Relaxed crystal structures

Cu3PdSbSe5 (P4mm), relaxed in r2SCAN+rVV10:
{"group": "P4mm", "cell": {"a": 4.958, "c": 7.964}, "sites": [["Cu", "1a", 0, 0, 0], ["Cu", "2c", 0.5, 0, 0.2676], ["Pd", "1a", 0, 0, 0.493], ["Sb", "1b", 0.5, 0.5, 0.7667], ["Se", "1b", 0.5, 0.5, 0.2482], ["Se", "2c", 0.5, 0, -0.0282], ["Se", "2c", 0.5, 0, 0.5607]]}

Cu3PdSbSe5 (P212121), relaxed in r2SCAN+rVV10:
{"group": "P2_12_12_1", "cell": {"a": 5.213, "b": 7.918, "c": 20.711}, "sites": [["Pd", "4a", -0.0009, 0.1222, 0.2496], ["Sb", "4a", 0.5709, 0.3716, 0.1717], ["Se", "4a", 0.7575, 0.8715, 0.221], ["Se", "4a", 0.2362, 0.1221, 0.1451], ["Se", "4a", 0.2385, 0.6228, 0.1463], ["Cu", "4a", 0.4804, 0.8724, 0.1321], ["Se", "4a", 0.7366, 0.3764, 0.0458], ["Se", "4a", 0.7574, 0.8722, 0.0439], ["Cu", "4a", 0.9804, 0.129, 0.0482], ["Cu", "4a", 0.9963, 0.6195, 0.0477]]}

Cu3PdSbSe5 (P212121), relaxed in r2SCAN+rVV10:
{"group": "P2_12_12_1", "cell": {"a": 5.578, "b": 8.879, "c": 18.237}, "sites": [["Pd", "4a", 0.0021, 0.1695, 0.2376], ["Cu", "4a", 0.4451, 0.4531, 0.1605], ["Se", "4a", 0.8156, 0.9178, 0.2411], ["Se", "4a", 0.2978, 0.1367, 0.1367], ["Se", "4a", 0.282, 0.7005, 0.163], ["Cu", "4a", 0.5262, 0.9143, 0.1466], ["Se", "4a", 0.7742, 0.4507, 0.0837], ["Se", "4a", 0.7737, 0.8636, 0.044], ["Sb", "4a", 0.9963, 0.1195, 0.0262], ["Cu", "4a", 1.0314, 0.6583, 0.063]]}

Cu3PdSbSe5 (P1), relaxed in r2SCAN+rVV10:
{"group": "P1", "cell": {"a": 8.929, "b": 6.917, "c": 5.649, "alpha": 66.04, "beta": 89.68, "gamma": 48.97}, "sites": [["Sb", "1a", 0.988, 0.975, 0.982], ["Pd", "1a", 0.1935, 0.3661, 0.7821], ["Cu", "1a", 0.3973, 0.7728, 0.5867], ["Cu", "1a", 0.5882, 0.169, 0.3879], ["Cu", "1a", 0.7754, 0.5901, 0.1598], ["Se", "1a", 0.0958, 0.1836, 0.1526], ["Se", "1a", 0.3192, 0.5442, 0.9283], ["Se", "1a", 0.4958, -0.0332, 0.7192], ["Se", "1a", 0.6688, 0.4007, 0.4918], ["Se", "1a", 0.875, 0.7591, 0.3462]]}

Cu3PdSbSe5 (P21/m), relaxed in r2SCAN+rVV10:
{"group": "P2_1/m", "cell": {"a": 5.083, "b": 8.097, "c": 10.384, "beta": 94.54}, "sites": [["Pd", "2a", 0, 0, 0], ["Sb", "2e", 0.4536, 0.25, 0.1446], ["Se", "2e", 0.2425, 0.75, 0.0617], ["Se", "4f", 0.7863, -0.0025, 0.2082], ["Cu", "2e", 0.5441, 0.75, 0.2472], ["Se", "2e", 0.3479, 0.25, 0.4046], ["Se", "2e", 0.2805, 0.75, 0.4264], ["Cu", "4f", 0.0976, 0.0109, 0.3889]]}

Cu3PdSbSe5 (P21/m), relaxed in HSE06+D3:
{"group": "P2_1/m", "cell": {"a": 5.003, "b": 8.011, "c": 10.285, "beta": 94.04}, "sites": [["Pd", "2a", 0, 0, 0], ["Sb", "2e", 0.457, 0.25, 0.1437], ["Se", "2e", 0.2392, 0.75, 0.0633], ["Se", "4f", 0.7815, -0.0016, 0.2059], ["Cu", "2e", 0.5304, 0.75, 0.2558], ["Se", "2e", 0.3668, 0.25, 0.4029], ["Se", "2e", 0.2611, 0.75, 0.4394], ["Cu", "4f", 0.0945, 0.0161, 0.3867]]}

Cu3PdSbSe5 (P212121), relaxed in HSE06+D3:
{"group": "P2_12_12_1", "cell": {"a": 5.73, "b": 7.795, "c": 17.798}, "sites": [["Pd", "4a", 0.0084, 0.129, 0.2514], ["Sb", "4a", 0.5966, 0.3896, 0.1844], ["Se", "4a", 0.8076, 0.8816, 0.1983], ["Se", "4a", 0.2918, 0.1463, 0.1488], ["Se", "4a", 0.2779, 0.6194, 0.1465], ["Cu", "4a", 0.4591, 0.8797, 0.1129], ["Se", "4a", 0.7502, 0.4086, 0.0499], ["Se", "4a", 0.854, 0.8969, 0.0611], ["Cu", "4a", 1.0152, 0.1866, 0.0501], ["Cu", "4a", 1.0458, 0.6239, 0.0317]]}

Cu3PdSbSe5 (P212121), no spin, relaxed in r2SCAN+rVV10:
{"group": "P2_12_12_1", "cell": {"a": 5.221, "b": 7.934, "c": 20.652}, "sites": [["Pd", "4a", -0.0007, 0.124, 0.2498], ["Sb", "4a", 0.5706, 0.3735, 0.1715], ["Se", "4a", 0.7592, 0.8735, 0.2209], ["Se", "4a", 0.2366, 0.124, 0.1451], ["Se", "4a", 0.2388, 0.6244, 0.146], ["Cu", "4a", 0.4796, 0.8744, 0.1323], ["Se", "4a", 0.7379, 0.3768, 0.0456], ["Se", "4a", 0.7577, 0.8729, 0.0441], ["Cu", "4a", -0.0198, 0.1292, 0.0482], ["Cu", "4a", -0.005, 0.6207, 0.0475]]}

Cu3PdSbSe5 (P21), relaxed in r2SCAN+rVV10:
{"group": "P2_1", "cell": {"a": 7.859, "b": 5.173, "c": 41.966, "beta": 90.35}, "sites": [["Se", "2a", 0.8753, 0.2315, 0.0231], ["Se", "2a", 0.3731, 0.2322, 0.0234], ["Cu", "2a", 0.1239, 0.4835, 0.0238], ["Cu", "2a", 0.6246, 0.4789, 0.023], ["Se", "2a", 0.1226, 0.7332, 0.0703], ["Se", "2a", 0.6228, 0.7335, 0.0693], ["Cu", "2a", 0.872, 0.9816, 0.0695], ["Cu", "2a", 0.3733, 0.9803, 0.0697], ["Se", "2a", 0.8691, 0.237, 0.1157], ["Se", "2a", 0.3749, 0.2365, 0.1159], ["Cu", "2a", 0.1223, 0.4725, 0.1162], ["Cu", "2a", 0.622, 0.4889, 0.1164], ["Se", "2a", 0.1216, 0.7316, 0.1623], ["Se", "2a", 0.6221, 0.7599, 0.1606], ["Cu", "2a", 0.8791, 0.9955, 0.1631], ["Cu", "2a", 0.3649, 0.9948, 0.1632], ["Cu", "2a", 0.6219, 0.4801, 0.2039], ["Se", "2a", 0.874, 0.2388, 0.2118], ["Se", "2a", 0.3705, 0.2405, 0.2118], ["Sb", "2a", 0.1214, 0.5788, 0.2254], ["Se", "2a", 0.6238, 0.7554, 0.249], ["Pd", "2a", 0.8772, 1.0009, 0.2634], ["Pd", "2a", 0.3764, 0.0128, 0.2638], ["Sb", "2a", 0.6201, 0.4398, 0.3003], ["Se", "2a", 0.1251, 0.2541, 0.279], ["Se", "2a", 0.3812, 0.7811, 0.3158], ["Se", "2a", 0.8755, 0.7695, 0.3153], ["Cu", "2a", 0.1323, 0.5344, 0.3234], ["Sb", "2a", 0.3701, 0.9389, 0.3849], ["Se", "2a", 0.8634, 0.757, 0.406], ["Se", "2a", 0.6074, 0.2818, 0.3693], ["Se", "2a", 0.1143, 0.2687, 0.3695], ["Cu", "2a", 0.8569, 0.0375, 0.3611], ["Pd", "2a", 0.6091, 0.5189, 0.421], ["Pd", "2a", 0.1088, 0.4925, 0.4217], ["Sb", "2a", 0.8739, 0.0745, 0.4574], ["Se", "2a", 0.3645, 0.2546, 0.4365], ["Se", "2a", 0.1107, 0.7304, 0.4734], ["Se", "2a", 0.6184, 0.745, 0.4731], ["Cu", "2a", 0.3609, 0.9738, 0.4814]]}

Cu3PdSbSe5 (P3m1), relaxed in r2SCAN+rVV10:
{"group": "P3m1", "cell": {"a": 3.897, "c": 15.861}, "sites": [["Se", "1a", 0, 0, 0], ["Pd", "1c", "2/3", "1/3", 0.0767], ["Se", "1b", "1/3", "2/3", 0.1556], ["Cu", "1b", "1/3", "2/3", 0.3033], ["Se", "1c", "2/3", "1/3", 0.3462], ["Cu", "1c", "2/3", "1/3", 0.4912], ["Se", "1b", "1/3", "2/3", 0.5548], ["Sb", "1a", 0, 0, 0.6721], ["Se", "1c", "2/3", "1/3", 0.7927], ["Cu", "1a", 0, 0, 0.855]]}

Cu3PdSbSe5 (Pma2), relaxed in r2SCAN+rVV10:
{"group": "Pma2", "cell": {"a": 7.874, "b": 20.541, "c": 5.251}, "sites": [["Se", "2c", 0.25, 0.0038, 0.7457], ["Cu", "2a", 0, 0, 0.9968], ["Cu", "2c", 0.75, 0.0831, 0.4604], ["Se", "4d", 0.0044, 0.0994, 0.2401], ["Sb", "2c", 0.25, 0.1297, 0.5805], ["Se", "2c", 0.75, 0.1707, 0.7524], ["Pd", "4d", 0.0018, 0.2025, -0.0084], ["Se", "2c", 0.25, 0.2348, 0.2331], ["Sb", "2c", 0.75, 0.2782, 0.4195], ["Se", "4d", 0, 0.3067, 0.7503], ["Cu", "2c", 0.25, 0.3242, 0.5098], ["Se", "2c", 0.75, 0.4052, 0.2502], ["Se", "2c", 0.25, 0.4116, 0.2296], ["Cu", "4d", -0.0052, 0.4054, -0.0045], ["Se", "2b", 0, 0.5, 0.745], ["Cu", "2c", 0.25, 0.5008, 0.508]]}

Cu3PdSbSe5 (P-1), relaxed in r2SCAN+rVV10:
{"group": "P-1", "cell": {"a": 5.221, "b": 7.68, "c": 10.586, "alpha": 79.7, "beta": 89.45, "gamma": 90.06}, "sites": [["Pd", "1a", 0, 0, 0], ["Pd", "1c", 0, 0.5, 0], ["Sb", "2i", 0.5601, 0.2098, 0.1633], ["Se", "2i", 0.7372, 0.7362, 0.0559], ["Se", "2i", 0.2147, 0.9477, 0.2124], ["Se", "2i", 0.2158, 0.4482, 0.2115], ["Cu", "2i", 0.4726, 0.6926, 0.2368], ["Se", "2i", 0.6908, 0.1451, 0.4248], ["Se", "2i", 0.708, 0.6405, 0.4234], ["Cu", "2i", -0.0279, 0.902, 0.4133], ["Cu", "2i", -0.0218, 0.389, 0.4129]]}

CuSe (F-43m), no spin, relaxed in r2SCAN+rVV10:
{"group": "F-43m", "cell": {"a": 5.415}, "sites": [["Cu", "4a", 0, 0, 0], ["Se", "4c", 0.25, 0.25, 0.25]]}

CuSe (Pmmn), no spin, relaxed in r2SCAN+rVV10:
{"group": "Pmmn", "origin": 2, "cell": {"a": 3.731, "b": 11.524, "c": 5.368}, "sites": [["Cu", "4e", 0.25, 0.0813, 0.9817], ["Se", "4e", 0.25, 0.9269, 0.2901], ["Se", "2a", 0.25, 0.25, 0.225], ["Cu", "2b", 0.25, 0.75, 0.51]]}

Cu3PdSbSe5 (P21), relaxed in r2SCAN+rVV10:
{"group": "P2_1", "cell": {"a": 7.865, "b": 5.188, "c": 20.911, "beta": 90.2}, "sites": [["Cu", "2a", 0.1138, 0, 0.3608], ["Cu", "2a", 0.1268, 0.9766, 0.5469], ["Cu", "2a", 0.1379, 1.0316, 0.9619], ["Cu", "2a", 0.3709, 0.4795, 0.2776], ["Cu", "2a", 0.3739, 0.4924, 0.4535], ["Cu", "2a", 0.3729, 0.4932, 0.6412], ["Pd", "2a", 0.1159, 0.9981, 0.1588], ["Pd", "2a", 0.3831, 0.512, 0.8424], ["Sb", "2a", 0.1275, 0.0773, 0.7657], ["Sb", "2a", 0.3732, 0.439, 0.0844], ["Se", "2a", 0.1182, 0.7679, 0.0546], ["Se", "2a", 0.1192, 0.2384, 0.262], ["Se", "2a", 0.1261, 0.2407, 0.4556], ["Se", "2a", 0.128, 0.2337, 0.6395], ["Se", "2a", 0.1311, 0.7511, 0.8729], ["Se", "2a", 0.3696, 0.7547, 0.1873], ["Se", "2a", 0.3694, 0.7597, 0.3641], ["Se", "2a", 0.3793, 0.7413, 0.5473], ["Se", "2a", 0.3777, 0.7408, 0.7383], ["Se", "2a", 0.6133, 0.7784, 0.0536]]}
